Relaxed structures from a DFT study of F on O's site in amorphous InGaZnO4 (cooled at 3 K/ps)

They can include metastable forms and reference structures, such as a clean host or a free molecule. Learned potentials proposed many of the starting structures, and made any amorphous part.

A periodic cell (FGa24In24O95Zn24, charge +1), relaxed in r2SCAN:
168
Lattice="12.9457 0 0 0 12.9457 0 0 0 12.9457" pbc="T T T"
Zn 1.123 2.518 0.124
O 2.304 6.234 0.235
Zn 3.368 7.852 0.209
In 11.146 8.412 0.178
O 8.235 0.018 0.286
O 5.231 7.882 0.352
O 12.384 6.628 0.56
Ga 4.581 12.46 0.608
In 2.167 10.355 0.678
O 9.483 7.46 0.83
O 5.11 4.416 0.947
Ga 11.915 4.772 0.886
Ga 9.867 0.627 0.995
Zn 12.382 11.465 1.056
Zn 7.237 1.577 1.219
Ga 9.262 3.705 1.441
O 12.353 9.508 1.422
O 7.667 10.045 1.475
O 4.288 10.739 1.492
In 4.289 2.5 1.643
In 6.286 5.999 1.552
Zn 5.796 9.383 1.635
O 0.939 1.903 1.934
O 2.361 8.56 1.93
O 10.921 12.38 1.851
O 3.814 0.471 2.024
In 1.112 6.714 2.033
Ga 8.626 8.556 1.989
O 1.216 11.613 2.029
O 7.903 4.72 2.128
O 0.463 4.765 2.143
O 9.134 1.89 2.229
O 10.832 4.214 2.325
O 7.05 7.716 2.398
Zn 1.942 0.414 2.546
O 6.105 2.037 2.68
Ga 1.164 3.343 3.026
O 3.059 3.475 3.13
O 9.967 9.04 3.25
Ga 11.898 9.146 3.159
O 2.838 6.314 3.285
O 12.832 7.612 3.511
O 4.843 8.858 3.539
Zn 4.419 10.862 3.523
O 5.6 5.678 3.634
Ga 3.173 8.124 3.606
Zn 11.041 12.127 3.71
Ga 3.886 4.948 3.897
Ga 5.862 0.826 4.016
Zn 1.101 11.218 4.013
In 7.684 4.688 4.14
O 12.229 10.651 4.137
O 5.896 11.95 4.084
Zn 9.26 1.681 4.231
Zn 11.315 4.321 4.19
In 6.419 7.65 4.396
O 0.07 3.297 4.537
O 1.322 0.243 4.557
O 8.376 6.613 4.575
O 2.891 10.887 4.753
O 9.436 3.545 4.899
Ga 9.274 9.636 4.862
O 11.025 0.709 5.021
O 7.522 0.977 5.037
O 4.342 1.272 4.989
O 7.446 9.447 5.049
O 9.424 11.491 4.977
O 2.37 8.009 5.246
O 11.344 5.937 5.4
In 0.386 7.053 5.437
Zn 7.338 11.714 5.353
In 0.13 1.587 5.649
O 3.886 4.414 5.684
O 6.741 4.033 5.789
Ga 9.711 6.741 5.801
In 3.012 12.743 5.86
Ga 3.88 2.637 6.161
O 9.898 8.555 6.211
Ga 10.342 12.446 6.332
Zn 6.903 2.182 6.412
O 5.986 7.274 6.395
O 0.097 8.789 6.512
In 2.064 9.432 6.678
O 2.302 1.849 6.77
Ga 9.331 3.803 6.765
In 5.484 5.312 6.834
O 0.741 5.66 6.927
In 7.032 9.028 7.12
O 9.056 5.607 7.162
O 7.537 11.189 7.229
O 11.374 11.219 7.203
O 1.821 11.425 7.221
O 11.087 3.574 7.267
Zn 11.816 5.343 7.369
O 5.239 2.431 7.453
O 4.318 12.689 7.624
O 9.854 0.599 7.7
O 12.833 1.093 7.719
In 11.397 9.128 7.667
O 8.187 2.767 7.765
O 5.257 9.704 7.978
O 11.242 7.036 8.239
Zn 5.937 11.578 8.167
Zn 11.131 1.997 8.344
O 3.937 5.482 8.325
In -0.001 11.96 8.36
In 1.909 5.628 8.538
O 2.568 8.299 8.501
Zn 3.081 11.684 8.742
In 1.65 1.821 8.842
O 6.516 5.133 8.817
O 7.895 8.151 8.779
Ga 4.937 1.226 8.858
In 8.478 6.142 9.089
Ga 4.273 8.708 9.121
Ga 7.288 3.36 9.244
O 0.163 10.065 9.318
O 1.128 3.765 9.369
In 9.368 12.528 9.402
O 10.393 9.415 9.526
O 1.615 12.655 9.626
O 3.46 1.735 9.81
Ga 4.959 5.607 9.82
O 5.688 12.649 9.806
Ga 11.287 7.198 10.046
O 3.576 10.258 10.02
O 6.091 2.298 10.118
Ga 8.636 9.249 10.082
O 11.429 12.443 10.051
O 11.387 2.714 10.181
O 8.56 4.282 10.209
Zn 1.732 9.346 10.16
O 12.587 5.832 10.343
O 5.133 7.449 10.279
O 8.282 11.112 10.373
O 8.634 1.206 10.467
F 2.377 6.304 10.466
Ga 12.696 3.984 10.602
O 9.59 6.932 10.705
In 11.722 10.471 10.904
Zn 4.724 11.346 11.044
Zn 11.858 0.979 11.273
O 4.771 4.527 11.253
O 12.206 8.29 11.277
In 6.869 0.621 11.412
Zn 4.206 2.469 11.399
In 9.567 2.895 11.437
Ga 1.548 12.62 11.496
O 0.783 1.316 11.582
O 7.55 8.946 11.576
In 0.794 6.85 11.843
Ga 6.291 7.674 11.785
O 2.019 8.798 12.045
O 0.365 11.341 12.222
Zn 6.441 4.123 12.312
O 3.114 12.017 12.31
O 0.011 4.001 12.428
O 7.074 6.068 12.369
Zn 9.054 6.115 12.408
O 10.248 10.238 12.403
O 5.991 11.684 12.407
In 8.138 10.868 12.592
O 10.725 1.592 12.678
O 5.357 1.289 12.816
O 10.131 4.526 12.838
Zn 3.482 4.823 12.801
O 3.03 2.934 12.896
O 7.884 2.965 12.877

A periodic cell (FGa24In24O95Zn24, charge +1), relaxed in HSE06:
168
Lattice="12.9457 0 0 0 12.9457 0 0 0 12.9457" pbc="T T T"
Zn 1.066 2.483 0.159
O 2.282 6.266 0.2
Zn 3.365 7.866 0.188
In 11.129 8.42 0.178
O 5.228 7.876 0.342
O 8.253 0.015 0.359
O 12.405 6.638 0.578
Ga 4.545 12.476 0.588
In 2.194 10.362 0.677
O 9.492 7.434 0.817
O 5.092 4.414 0.936
Ga 12.005 4.803 0.921
Ga 9.895 0.607 0.998
Zn 12.389 11.436 1.071
Zn 7.351 1.662 1.289
O 12.325 9.485 1.434
O 7.66 10.003 1.429
In 6.314 5.946 1.544
O 4.286 10.741 1.477
In 4.278 2.475 1.601
Ga 9.424 3.763 1.614
Zn 5.789 9.373 1.607
O 2.376 8.563 1.934
O 10.963 12.404 1.877
O 3.8 0.462 2.031
O 0.92 1.894 1.981
In 1.147 6.734 2.039
Ga 8.626 8.537 1.965
O 1.227 11.586 2.033
O 7.893 4.592 2.137
O 0.571 4.766 2.121
O 9.214 1.948 2.225
O 10.951 4.343 2.402
O 7.078 7.655 2.386
Zn 1.933 0.398 2.555
O 6.083 1.994 2.638
Ga 1.205 3.341 3.042
O 3.095 3.46 3.13
O 9.961 9.023 3.24
Ga 11.896 9.113 3.165
O 2.882 6.319 3.279
O 12.853 7.594 3.525
O 4.869 8.854 3.522
Zn 4.432 10.867 3.511
O 5.633 5.657 3.62
Ga 3.2 8.126 3.603
Zn 11.059 12.098 3.729
Ga 3.913 4.939 3.881
Ga 5.855 0.815 3.999
Zn 1.116 11.198 4.016
O 12.242 10.616 4.137
O 5.916 11.947 4.068
In 7.689 4.706 4.157
Zn 9.286 1.68 4.276
Zn 11.383 4.336 4.291
In 6.441 7.649 4.376
O 1.326 0.218 4.575
O 0.112 3.281 4.555
O 8.402 6.605 4.577
O 2.916 10.893 4.764
O 9.454 3.563 4.896
Ga 9.287 9.624 4.857
O 11.027 0.693 5.037
O 7.52 1.003 5.007
O 4.342 1.252 4.984
O 9.44 11.475 4.981
O 7.468 9.419 5.053
O 2.372 8.044 5.228
Zn 7.35 11.71 5.335
O 11.371 5.968 5.432
In 0.413 7.079 5.46
In 0.145 1.56 5.642
O 3.91 4.406 5.666
O 6.759 4.064 5.801
Ga 9.728 6.751 5.811
In 3.021 12.735 5.871
Ga 3.883 2.627 6.141
O 9.939 8.557 6.197
Ga 10.346 12.424 6.35
Zn 6.909 2.201 6.398
O 5.991 7.278 6.364
O 0.127 8.792 6.544
In 2.086 9.451 6.679
O 2.296 1.861 6.753
Ga 9.345 3.825 6.766
In 5.483 5.329 6.822
O 0.761 5.666 6.926
In 7.033 9.036 7.114
O 9.078 5.622 7.17
O 7.53 11.192 7.201
O 11.385 11.201 7.21
O 1.819 11.436 7.226
O 11.096 3.584 7.26
O 5.238 2.421 7.417
Zn 11.832 5.356 7.385
O 4.316 12.698 7.631
O 9.853 0.572 7.712
O 12.827 1.083 7.703
O 8.203 2.781 7.745
In 11.416 9.117 7.676
O 5.312 9.723 8.013
Zn 5.957 11.608 8.179
Zn 11.117 2 8.335
O 3.934 5.479 8.308
O 11.28 7.038 8.256
In 12.939 11.95 8.369
In 1.919 5.489 8.517
O 2.619 8.417 8.487
O 7.921 8.149 8.749
In 1.628 1.805 8.808
O 6.512 5.154 8.81
Zn 3.076 11.704 8.751
Ga 4.947 1.259 8.856
In 8.47 6.143 9.085
Ga 4.303 8.762 9.147
Ga 7.304 3.375 9.22
O 0.16 10.082 9.347
O 1.075 3.731 9.387
In 9.344 12.541 9.423
O 10.417 9.336 9.547
O 1.594 12.669 9.63
O 3.434 1.77 9.751
Ga 4.951 5.617 9.805
O 5.727 12.713 9.805
O 3.622 10.31 10.045
O 11.407 12.428 10.045
O 6.07 2.356 10.06
Ga 11.256 7.221 10.059
Ga 8.643 9.226 10.083
Zn 1.763 9.379 10.147
O 11.345 2.708 10.185
O 8.578 4.281 10.187
O 5.13 7.452 10.277
O 12.507 5.818 10.425
F 2.273 6.373 10.371
O 8.318 11.075 10.359
O 8.613 1.195 10.461
Ga 12.634 3.981 10.626
O 9.563 6.91 10.708
In 11.702 10.47 10.908
Zn 4.782 11.427 11.029
O 4.674 4.542 11.222
Zn 11.838 0.981 11.255
O 12.188 8.291 11.3
Zn 4.042 2.447 11.404
In 6.837 0.808 11.484
In 9.506 2.87 11.464
Ga 1.512 12.595 11.501
O 0.758 1.286 11.617
O 7.53 8.94 11.557
In 0.772 6.888 11.834
Ga 6.29 7.661 11.789
O 2.019 8.828 12.044
Zn 6.338 4.102 12.245
O 0.327 11.334 12.221
O 3.076 11.998 12.317
O 7.048 6.035 12.369
Zn 9.038 6.076 12.404
O 10.229 10.234 12.401
O 6.013 11.759 12.424
O 12.885 3.95 12.451
O 7.629 2.745 12.617
In 8.112 10.902 12.573
O 5.143 1.285 12.729
O 10.697 1.577 12.662
Zn 3.45 4.836 12.817
O 2.95 2.975 12.931
O 10.036 4.446 12.915

A periodic cell (FGa24In24O95Zn24, charge -1), relaxed in r2SCAN:
168
Lattice="12.9457 0 0 0 12.9457 0 0 0 12.9457" pbc="T T T"
O 9.982 4.485 0.019
O 2.968 2.948 0.062
Zn 3.44 4.867 0.091
O 2.319 6.35 0.084
Zn 3.407 7.937 0.109
In 11.241 8.327 0.112
O 5.433 1.168 0.184
Zn 1.054 2.461 0.217
O 8.217 12.936 0.295
O 12.493 6.582 0.446
O 5.263 7.856 0.4
In 2.218 10.416 0.687
Ga 4.629 12.451 0.692
O 9.552 7.421 0.806
O 5.133 4.38 0.94
Ga 12.02 4.79 0.884
Ga 9.825 0.559 1.021
Zn 12.362 11.415 1.012
Zn 7.234 1.691 1.265
O 12.365 9.465 1.405
In 6.345 5.947 1.519
O 7.701 10.013 1.454
O 4.341 10.745 1.525
In 4.322 2.438 1.642
Zn 5.842 9.361 1.646
Ga 9.43 3.763 1.669
In 1.16 6.791 1.906
Ga 8.694 8.542 1.947
O 2.411 8.609 1.911
O 10.91 12.329 1.858
O 0.906 1.891 2.039
O 0.647 4.78 2.031
O 1.194 11.624 2.014
O 3.82 0.424 2.161
O 9.172 1.924 2.228
O 7.913 4.615 2.168
O 10.996 4.321 2.408
O 7.159 7.645 2.399
Zn 1.947 0.413 2.579
O 6.133 2.119 2.779
Ga 1.231 3.386 3.031
O 3.12 3.466 3.143
O 2.961 6.315 3.113
Ga 11.928 9.095 3.143
O 9.999 9.02 3.252
O 12.883 7.569 3.479
Ga 3.26 8.105 3.527
O 4.928 8.873 3.514
Zn 4.472 10.877 3.545
O 5.666 5.691 3.607
Zn 11.043 12.07 3.709
Ga 3.946 4.968 3.86
Ga 5.862 0.849 4.045
Zn 1.109 11.211 3.986
O 12.251 10.609 4.116
O 5.935 11.971 4.127
In 7.678 4.732 4.194
Zn 9.252 1.688 4.288
Zn 11.388 4.37 4.297
In 6.507 7.663 4.396
O 0.139 3.35 4.544
O 1.298 0.206 4.552
O 8.463 6.617 4.655
O 2.919 10.906 4.759
O 9.449 3.573 4.878
Ga 9.342 9.599 4.892
O 11.011 0.698 4.979
O 4.343 1.304 5.003
O 9.459 11.466 4.986
O 7.521 1.019 5.078
O 7.511 9.465 5.088
O 2.442 8.005 5.152
In 0.437 7.037 5.44
Zn 7.398 11.77 5.389
O 11.447 5.934 5.457
In 0.085 1.584 5.567
O 3.902 4.483 5.652
O 6.728 4.144 5.853
Ga 9.826 6.714 5.892
In 3.004 12.805 5.865
Ga 3.842 2.71 6.127
O 10.012 8.539 6.232
Ga 10.399 12.421 6.334
Zn 6.837 2.289 6.408
O 5.959 7.359 6.368
O 0.204 8.824 6.461
In 2.161 9.526 6.505
O 2.246 1.896 6.647
Ga 9.414 3.826 6.761
In 5.419 5.404 6.902
O 0.989 5.782 6.971
O 11.169 3.494 7.146
In 7.047 9.086 7.14
O 9.144 5.596 7.23
O 11.424 11.166 7.158
O 1.843 11.474 7.197
O 7.565 11.29 7.275
O 5.172 2.513 7.431
O 12.782 0.998 7.591
Zn 12.246 5.056 7.57
O 4.313 12.795 7.644
O 9.883 0.567 7.688
O 8.254 2.73 7.669
In 11.536 9.065 7.699
O 5.337 9.84 8.028
Zn 5.96 11.727 8.213
O 11.521 6.964 8.264
In 0.007 11.941 8.345
Zn 11.175 1.993 8.352
O 3.824 5.679 8.369
O 2.689 8.492 8.363
In 1.505 1.921 8.657
In 1.89 6.438 8.704
Zn 3.074 11.773 8.727
O 6.434 5.32 8.818
O 7.886 8.14 8.752
Ga 4.882 1.393 8.913
O 0.448 3.644 8.961
In 8.348 6.062 9.099
Ga 4.333 8.858 9.148
O 0.18 10.057 9.298
In 9.318 12.477 9.344
Ga 7.677 2.833 9.38
O 10.388 9.412 9.459
O 1.594 12.723 9.607
O 3.299 1.97 9.653
Ga 4.929 5.708 9.804
O 5.612 12.784 9.86
Ga 11.226 7.08 10.047
O 3.558 10.367 10.008
O 11.381 12.391 10.021
O 6.052 2.406 10.095
Ga 8.668 9.161 10.088
O 11.25 2.552 10.224
O 8.616 4.199 10.172
Zn 1.728 9.402 10.209
O 8.499 1.27 10.282
O 5.039 7.565 10.355
O 8.292 11.06 10.355
Ga 12.645 3.831 10.646
O 12.113 5.589 10.692
O 9.472 6.984 10.657
In 11.692 10.425 10.869
F 1.784 4.42 11.047
Zn 3.375 3.093 11.12
Zn 4.692 11.433 11.067
O 12.207 8.239 11.193
Zn 11.845 0.903 11.268
O 4.618 4.675 11.259
In 6.776 0.778 11.52
In 0.897 6.658 11.459
Ga 1.544 12.632 11.482
O 0.761 1.307 11.629
In 9.589 2.901 11.564
O 7.553 8.924 11.583
Ga 6.284 7.673 11.803
Zn 6.289 4.049 12.126
O 2.142 8.994 12.057
O 0.323 11.365 12.175
O 7.042 6.022 12.323
Zn 9.03 6.104 12.379
O 10.251 10.17 12.394
O 6.002 11.66 12.388
O 3.116 12.095 12.354
O 12.64 3.663 12.518
O 7.632 2.746 12.574
In 8.115 10.867 12.551
O 10.654 1.454 12.658

A periodic cell (FGa24In24O95Zn24, charge -1), relaxed in HSE06:
168
Lattice="12.9457 0 0 0 12.9457 0 0 0 12.9457" pbc="T T T"
O 2.989 2.958 0.041
O 9.965 4.471 0.023
Zn 3.45 4.874 0.061
O 2.308 6.351 0.089
Zn 3.399 7.932 0.126
In 11.255 8.328 0.113
O 5.43 1.165 0.166
Zn 1.075 2.474 0.208
O 8.224 12.921 0.297
O 5.263 7.872 0.391
O 12.498 6.578 0.458
In 2.251 10.425 0.711
Ga 4.625 12.46 0.682
O 9.564 7.434 0.793
O 5.138 4.397 0.936
Ga 12.033 4.791 0.901
Ga 9.825 0.555 1.026
Zn 12.365 11.4 1.019
Zn 7.233 1.666 1.25
O 12.346 9.455 1.418
O 7.702 9.992 1.422
In 6.366 5.934 1.532
O 4.344 10.759 1.527
In 4.324 2.445 1.623
Zn 5.84 9.362 1.635
Ga 9.432 3.759 1.676
In 1.161 6.791 1.917
Ga 8.699 8.538 1.94
O 2.41 8.603 1.927
O 10.92 12.342 1.863
O 0.923 1.908 2.032
O 1.204 11.614 2.013
O 3.807 0.443 2.127
O 0.643 4.79 2.06
O 9.173 1.924 2.227
O 7.921 4.608 2.196
O 10.996 4.323 2.407
O 7.171 7.631 2.398
Zn 1.94 0.416 2.57
O 6.118 2.095 2.754
Ga 1.241 3.387 3.036
O 3.13 3.476 3.129
O 2.952 6.317 3.144
Ga 11.921 9.085 3.151
O 9.992 9.017 3.253
O 12.888 7.569 3.492
Ga 3.258 8.103 3.538
O 4.927 8.867 3.51
O 5.669 5.692 3.605
Zn 4.478 10.871 3.557
Zn 11.035 12.056 3.714
Ga 3.952 4.967 3.861
Ga 5.857 0.849 4.038
Zn 1.113 11.211 3.984
O 12.255 10.6 4.113
O 5.947 11.975 4.097
In 7.689 4.745 4.213
Zn 9.245 1.694 4.287
Zn 11.403 4.367 4.299
In 6.511 7.662 4.382
O 0.141 3.319 4.542
O 1.304 0.203 4.55
O 8.467 6.616 4.666
O 2.924 10.914 4.773
O 9.446 3.575 4.892
Ga 9.34 9.591 4.896
O 11.01 0.683 4.991
O 4.338 1.289 5
O 9.464 11.455 5.002
O 7.51 1.03 5.067
O 7.517 9.439 5.086
O 2.429 8.035 5.155
In 0.444 7.058 5.45
Zn 7.397 11.766 5.368
O 11.456 5.937 5.462
In 0.086 1.559 5.557
O 3.914 4.468 5.648
O 6.721 4.162 5.855
Ga 9.832 6.715 5.894
In 2.996 12.802 5.868
Ga 3.847 2.696 6.124
O 10.039 8.534 6.216
O 5.948 7.36 6.339
Zn 6.845 2.306 6.405
Ga 10.4 12.417 6.35
O 0.203 8.826 6.48
In 2.15 9.53 6.52
O 2.253 1.885 6.645
Ga 9.418 3.828 6.771
In 5.41 5.421 6.892
O 0.981 5.81 6.986
In 7.019 9.08 7.128
O 11.167 3.519 7.165
O 9.153 5.599 7.234
O 11.418 11.164 7.184
O 7.516 11.262 7.238
O 1.826 11.472 7.195
O 5.173 2.483 7.419
Zn 12.209 5.116 7.546
O 12.79 0.984 7.574
O 4.292 12.782 7.639
O 9.897 0.558 7.709
O 8.256 2.734 7.671
In 11.529 9.066 7.699
O 5.328 9.815 8.038
Zn 5.934 11.708 8.198
O 11.518 6.98 8.269
Zn 11.214 2.014 8.354
O 3.826 5.703 8.363
O 2.688 8.497 8.358
In 0.002 11.938 8.356
In 1.515 1.901 8.646
In 1.897 6.462 8.703
O 7.911 8.149 8.716
Zn 3.051 11.768 8.728
O 6.43 5.359 8.797
Ga 4.875 1.377 8.902
O 0.435 3.573 8.996
In 8.346 6.063 9.089
Ga 4.318 8.859 9.162
O 0.178 10.07 9.319
Ga 7.674 2.821 9.378
In 9.352 12.515 9.387
O 10.41 9.365 9.48
O 3.3 1.958 9.641
O 1.578 12.728 9.613
Ga 4.933 5.726 9.793
O 5.605 12.775 9.847
O 3.55 10.369 10.007
O 11.389 12.391 10.039
O 6.049 2.385 10.074
Ga 11.224 7.097 10.051
Ga 8.666 9.173 10.058
O 11.216 2.556 10.241
O 8.585 4.195 10.174
Zn 1.717 9.404 10.244
O 8.482 1.267 10.295
O 8.333 11.067 10.344
O 5.045 7.571 10.358
Ga 12.614 3.824 10.649
O 9.471 6.951 10.639
O 12.121 5.592 10.67
In 11.688 10.422 10.875
F 1.815 4.447 11.035
Zn 3.391 3.103 11.092
Zn 4.679 11.448 11.065
O 4.637 4.68 11.238
O 12.218 8.227 11.208
Zn 11.841 0.918 11.29
In 6.756 0.776 11.508
In 0.893 6.626 11.457
O 7.549 8.934 11.545
Ga 1.528 12.618 11.488
In 9.56 2.902 11.572
O 0.754 1.287 11.659
Ga 6.289 7.682 11.81
Zn 6.298 4.069 12.133
O 2.172 9.038 12.088
O 0.303 11.365 12.172
O 7.046 6.038 12.345
Zn 9.038 6.106 12.376
O 10.258 10.166 12.392
O 6.005 11.668 12.378
O 3.11 12.096 12.351
O 12.656 3.685 12.52
In 8.122 10.863 12.537
O 7.618 2.738 12.567
O 10.627 1.462 12.659
